Relaxed point defects in IrBiSb (P21/c)

Each is one defect in a periodic cell, named by the atoms that it adds and removes. Nearby atoms may have rearranged, and its site needn't be the most stable one. Unless it was free, the lattice is the bulk crystal's, which may come from another functional.

One interstitial H atom (Bi16HIr16Sb16, charge +1), loosely relaxed in r2SCAN:
49
Lattice="-3.8878 6.7165 -6.243 -3.8878 -6.7165 -6.243 -9.721 6.7165 6.2125" pbc="T T T"
Bi -7.226 -0.937 -8.62
Sb -10.791 4.282 -8.318
Ir -8.369 3.32 -8.123
Ir -4.793 -0.053 -7.564
Sb -9.219 0.963 -7.488
Bi -5.921 -4.292 -7.081
Bi -12.737 2.421 -7.082
Bi -5.936 2.432 -7.072
H -8.352 -0.294 -5.726
Bi -8.684 4.284 -5.502
Sb -5.451 -0.922 -5.184
Sb -12.267 5.779 -5.197
Sb -5.444 5.796 -5.202
Ir -9.758 0.028 -5.04
Ir -16.638 6.767 -5.018
Ir -9.846 6.753 -4.993
Ir -6.246 -3.306 -4.457
Ir -13.049 3.396 -4.47
Ir -6.246 3.428 -4.458
Sb -3.823 -4.279 -4.261
Sb -10.624 2.422 -4.267
Sb -3.83 2.43 -4.242
Bi -14.212 7.641 -3.967
Bi -7.404 7.64 -3.975
Bi -7.343 0.96 -3.869
Bi -10.125 -0.947 -2.383
Bi -3.32 -0.925 -2.375
Bi -10.143 5.771 -2.38
Sb -13.701 4.285 -2.096
Sb -6.906 4.279 -2.077
Sb -13.703 10.996 -2.094
Ir -11.284 3.289 -1.889
Ir -4.49 3.293 -1.86
Ir -11.285 10.011 -1.871
Ir -7.7 -0.061 -1.317
Ir -0.885 -0.061 -1.331
Ir -7.704 6.657 -1.35
Sb -12.079 0.911 -1.156
Sb -5.271 0.902 -1.125
Sb -12.092 7.63 -1.141
Bi -8.859 2.423 -0.837
Bi -11.599 4.293 0.723
Bi -11.598 11.001 0.74
Bi -4.828 4.126 0.772
Sb -8.352 5.787 1.031
Ir -12.753 6.769 1.232
Ir -9.169 3.413 1.767
Sb -6.81 2.364 2.021
Bi -10.304 7.638 2.273

One interstitial H atom (Bi16HIr16Sb16, charge -1), loosely relaxed in r2SCAN:
49
Lattice="-3.8878 6.7165 -6.243 -3.8878 -6.7165 -6.243 -9.721 6.7165 6.2125" pbc="T T T"
Ir -6.976 0.059 -11.129
Bi -7.211 -0.905 -8.541
Sb -10.771 4.296 -8.281
Ir -8.349 3.332 -8.062
Ir -4.772 -0.042 -7.487
Sb -9.156 0.952 -7.332
Bi -5.91 -4.267 -7.032
Bi -12.732 2.458 -7.041
Bi -5.916 2.455 -7.018
Bi -8.681 4.302 -5.446
Sb -12.255 5.827 -5.18
Sb -5.446 -0.9 -5.132
Sb -5.468 5.814 -5.15
Ir -9.836 0.077 -4.972
Ir -9.843 6.796 -4.967
Ir -6.243 -3.285 -4.416
Ir -13.056 3.446 -4.439
Ir -6.238 3.43 -4.41
Sb -3.834 -4.268 -4.197
Sb -10.641 2.452 -4.214
Sb -3.813 2.462 -4.198
Bi -7.397 0.951 -3.912
Bi -14.209 7.673 -3.899
Bi -7.396 7.671 -3.925
Bi -10.125 -0.91 -2.377
Bi -3.307 -0.904 -2.326
Bi -10.133 5.826 -2.347
Sb -13.692 4.319 -2.055
Sb -13.684 11.03 -2.053
Sb -6.878 4.308 -2.03
Ir -11.279 3.36 -1.854
Ir -4.455 3.329 -1.818
Ir -11.27 10.053 -1.843
Ir -7.655 -0.046 -1.321
Ir -0.875 -0.038 -1.273
Ir -7.679 6.7 -1.321
Sb -5.255 0.944 -1.091
Sb -12.082 7.663 -1.113
Sb -11.982 0.96 -1.031
Bi -8.859 2.429 -0.797
H -10.37 0.953 -0.156
Bi -11.589 4.315 0.77
Bi -4.795 4.309 0.792
Bi -11.604 11.044 0.771
Sb -8.371 5.826 1.056
Ir -12.745 6.798 1.276
Ir -9.159 3.435 1.809
Sb -6.747 2.452 2.022
Bi -10.295 7.666 2.332
